Relaxed surfaces of Co8Cu9Se16 (I-42m)

Miller indices refer to the conventional cell with roughly a = 11.0 Å, c = 11.0 Å. A slab's termination, or an adsorbate's site, needn't be the most stable one. Unless it was free, the lattice is the bulk crystal's, which may come from another functional.

A (100) slab (16 Co, 18 Cu and 32 Se atoms, net moment 11.7 μB), relaxed in r2SCAN with the first 21 atoms held:
66
Lattice="11.0105 0 0 0 10.9977 0 0 0 25.1615" pbc="T T F"
Se 1.328 1.377 11.178
Se 6.833 1.403 11.203
Se 4.154 4.113 11.195
Se 9.678 4.113 11.195
Se 1.333 6.884 11.195
Se 6.856 6.885 11.195
Se 4.178 9.595 11.203
Se 9.683 9.62 11.178
Cu 2.725 2.734 12.569
Cu 8.286 2.734 12.593
Cu 5.505 5.499 12.581
Cu 2.725 8.263 12.593
Cu 8.286 8.263 12.569
Se 4.178 1.403 13.958
Se 9.683 1.377 13.983
Se 1.333 4.113 13.966
Se 6.856 4.113 13.967
Se 4.154 6.885 13.967
Se 9.678 6.884 13.966
Se 1.328 9.62 13.983
Se 6.833 9.595 13.958
Cu 2.785 2.779 7.447
Cu 8.225 8.219 7.447
Se 1.276 4.15 8.448
Se 9.735 6.847 8.448
Se 4.223 1.336 8.451
Se 9.636 1.459 8.479
Se 6.884 4.044 8.472
Se 4.127 6.954 8.472
Se 1.374 9.538 8.479
Se 6.788 9.662 8.451
Cu 8.262 0.035 9.814
Co 10.989 2.733 9.83
Co 5.524 2.773 9.823
Co 8.26 2.752 9.827
Cu 2.754 5.517 9.796
Cu 8.256 5.481 9.796
Co 2.751 8.246 9.827
Co 5.486 8.225 9.823
Co 0.022 8.265 9.83
Cu 2.748 10.962 9.814
Co 2.717 2.709 9.873
Co 8.293 8.289 9.873
Co 8.278 2.733 15.262
Co 2.767 2.765 15.307
Co 5.492 2.76 15.346
Co 5.519 8.238 15.346
Co 8.244 8.233 15.307
Co 2.733 8.265 15.262
Cu 2.781 0.067 15.41
Co 0.021 2.764 15.366
Cu 2.747 5.465 15.376
Cu 8.264 5.533 15.376
Co 10.989 8.233 15.366
Cu 8.229 10.93 15.41
Cu 0 0 15.602
Se 6.783 1.351 16.747
Se 4.123 4.037 16.676
Se 9.717 4.156 16.746
Se 1.294 6.842 16.746
Se 6.887 6.96 16.676
Se 4.228 9.647 16.747
Se 1.403 1.509 16.797
Se 9.608 9.488 16.797
Cu 8.251 2.751 17.746
Cu 2.76 8.246 17.746

A (100) slab (16 Co, 18 Cu and 32 Se atoms, net moment 9.3 μB), relaxed in r2SCAN with the first 33 atoms held:
66
Lattice="11.0105 0 0 0 10.9977 0 0 0 23.7722" pbc="T T F"
Cu 8.23 0.012 9.846
Co 2.718 2.707 9.789
Co 5.504 2.746 9.828
Co 11.009 2.753 9.835
Cu 2.725 5.487 9.816
Cu 8.286 5.511 9.816
Co 0.001 8.245 9.835
Co 5.507 8.252 9.828
Co 8.292 8.29 9.789
Cu 2.781 10.986 9.846
Co 8.223 2.792 9.874
Co 2.787 8.206 9.874
Se 1.328 1.377 11.178
Se 6.833 1.403 11.203
Se 4.154 4.113 11.195
Se 9.678 4.113 11.195
Se 1.333 6.884 11.195
Se 6.856 6.885 11.195
Se 4.178 9.595 11.203
Se 9.683 9.62 11.178
Cu 2.725 2.734 12.569
Cu 8.286 2.734 12.593
Cu 5.505 5.499 12.581
Cu 2.725 8.263 12.593
Cu 8.286 8.263 12.569
Se 4.178 1.403 13.958
Se 9.683 1.377 13.983
Se 1.333 4.113 13.966
Se 6.856 4.113 13.967
Se 4.154 6.885 13.967
Se 9.678 6.884 13.966
Se 1.328 9.62 13.983
Se 6.833 9.595 13.958
Cu 0 0 6.904
Cu 8.097 2.733 7.42
Cu 2.913 8.265 7.42
Cu 1.64 1.465 8.019
Cu 9.37 9.532 8.019
Se 9.658 1.298 8.169
Se 1.352 9.699 8.169
Se 4.154 1.404 8.416
Se 1.339 3.974 8.36
Se 9.671 7.024 8.36
Se 6.857 9.594 8.416
Se 6.756 4.211 8.457
Se 4.254 6.787 8.457
Cu 2.773 0.02 15.345
Co 5.498 2.749 15.325
Co 0.009 2.757 15.319
Co 2.752 2.755 15.319
Co 5.512 8.248 15.325
Co 8.258 8.243 15.319
Co 11.002 8.24 15.319
Cu 8.237 10.978 15.345
Co 8.301 2.702 15.375
Cu 2.725 5.503 15.367
Cu 8.285 5.495 15.367
Co 2.709 8.296 15.375
Se 1.375 1.469 16.648
Se 4.133 4.042 16.65
Se 6.878 6.956 16.65
Se 9.635 9.529 16.648
Se 6.863 1.445 16.658
Se 9.658 4.03 16.676
Se 1.353 6.967 16.676
Se 4.148 9.553 16.658

A (110) slab (16 Co, 18 Cu and 32 Se atoms, net moment 8.9 μB), relaxed in r2SCAN with the first 25 atoms held:
66
Lattice="9.528 0 0 -3.1661 8.9866 0 0 0 29.7099" pbc="T T F"
Co 4.735 0.063 12.9
Co 6.359 2.245 12.9
Se 8.699 2.22 12.9
Co -1.514 4.487 12.9
Cu 3.181 4.493 12.9
Se 5.561 4.463 12.9
Co 0.004 6.744 12.9
Se 2.362 6.728 12.9
Se -0.797 8.942 12.9
Se 5.573 1.173 14.823
Se -0.745 5.646 14.823
Cu 6.39 5.628 14.847
Cu 3.185 7.897 14.847
Cu 3.163 1.099 14.863
Cu -0.014 3.348 14.863
Se 2.4 3.391 14.86
Se 5.592 7.899 14.86
Co 4.751 6.712 16.729
Co 1.571 2.218 16.848
Se 8.726 2.195 16.806
Co 3.18 4.492 16.793
Se 5.517 4.466 16.771
Se 2.379 6.688 16.771
Se -0.83 8.959 16.806
Co 6.361 8.986 16.784
Se 2.655 3.751 6.558
Cu 2.767 1.701 7.538
Cu 0.685 3.175 7.538
Co 3.225 4.556 8.722
Se 5.578 4.63 8.845
Se 2.514 6.8 8.845
Se 8.654 2.184 8.93
Se -0.816 8.888 8.93
Co 6.315 8.92 9.239
Co 4.712 6.655 9.344
Co 1.361 1.922 9.553
Se 2.48 3.504 10.832
Cu 6.418 5.542 10.924
Cu 3.094 7.895 10.924
Cu 3.229 1.082 10.954
Se 5.585 1.185 10.974
Cu -0.052 3.405 10.954
Se -0.738 5.661 10.974
Se 5.548 7.837 11.121
Cu 3.181 1.119 18.748
Se 5.581 1.143 18.679
Cu -0.002 3.372 18.748
Se 2.409 3.402 18.715
Se -0.776 5.643 18.679
Cu 6.336 5.624 18.703
Cu 3.199 7.845 18.703
Se 5.622 7.941 18.763
Co 4.759 0.002 20.611
Co 6.402 2.203 20.597
Se 5.544 4.399 20.622
Co -1.58 4.489 20.611
Se 2.307 6.69 20.622
Co -0.049 6.77 20.597
Se 8.721 2.255 20.702
Se -0.771 8.975 20.702
Cu 6.267 8.852 20.936
Cu 6.386 6.119 21.98
Cu 3.649 8.056 21.98
Se 5.665 1.059 22.442
Se -0.883 5.695 22.442
Se 5.672 8.011 23.042

A (101) slab (16 Co, 18 Cu and 32 Se atoms, net moment 9.6 μB), relaxed in r2SCAN with the first 33 atoms held:
66
Lattice="9.528 0 0 3.1809 8.9813 0 0 0 27.8393" pbc="T T F"
Cu 3.152 2.213 11.024
Se 5.566 2.237 10.989
Co 1.652 4.482 11.02
Cu 6.347 4.485 11.015
Se 8.727 4.47 11.041
Se 2.421 6.727 10.979
Cu 9.556 6.739 11.006
Co 7.918 8.91 11.009
Se 5.545 8.935 11.051
Se 8.739 1.16 12.928
Cu 6.329 1.087 12.971
Se 2.337 3.348 12.983
Co 9.525 3.361 12.962
Cu 3.152 5.613 12.988
Se 5.566 5.631 12.95
Se 8.683 7.823 12.975
Co 6.346 7.856 12.963
Cu 9.517 0.007 14.875
Se 5.536 2.215 14.944
Co 7.901 2.269 14.851
Cu 6.329 4.487 14.936
Se 8.739 4.489 14.851
Se 5.577 8.978 14.867
Se 11.892 6.717 14.959
Co 4.737 6.766 14.96
Co 6.336 1.115 16.847
Se 2.396 3.39 16.828
Cu 9.517 3.378 16.822
Co 3.165 5.6 16.849
Cu 6.375 7.853 16.839
Se 8.768 7.883 16.836
Se 8.694 1.108 16.86
Se 5.502 5.606 16.883
Se 8.817 4.364 6.921
Se 5.573 8.952 6.93
Se 5.679 2.144 7.119
Se 2.437 6.707 7.119
Co 7.947 2.303 7.349
Co 4.703 6.883 7.274
Cu 6.556 4.332 7.57
Cu 3.312 8.894 7.595
Cu 9.585 3.488 9.007
Co 3.122 5.61 9.043
Se 8.751 7.872 9.046
Cu 6.375 8.028 8.976
Co 6.326 1.088 9.068
Se 2.429 3.398 9.055
Se 5.497 5.688 9.106
Se 8.666 1.185 9.231
Se 5.576 2.253 18.736
Se 11.919 6.816 18.723
Co 4.755 0.029 18.773
Cu 3.187 2.25 18.793
Se 8.704 4.44 18.812
Co 11.072 4.479 18.773
Cu 9.493 6.716 18.826
Se 5.441 8.97 18.788
Cu 9.292 0.272 19.107
Cu 6.739 0.864 20.206
Co 9.603 2.874 20.299
Cu 3.378 5.462 20.341
Co 6.393 7.518 20.307
Se 2.337 3.379 20.73
Se 8.629 7.886 20.751
Se 8.761 0.993 21.287
Se 5.296 6.007 21.461
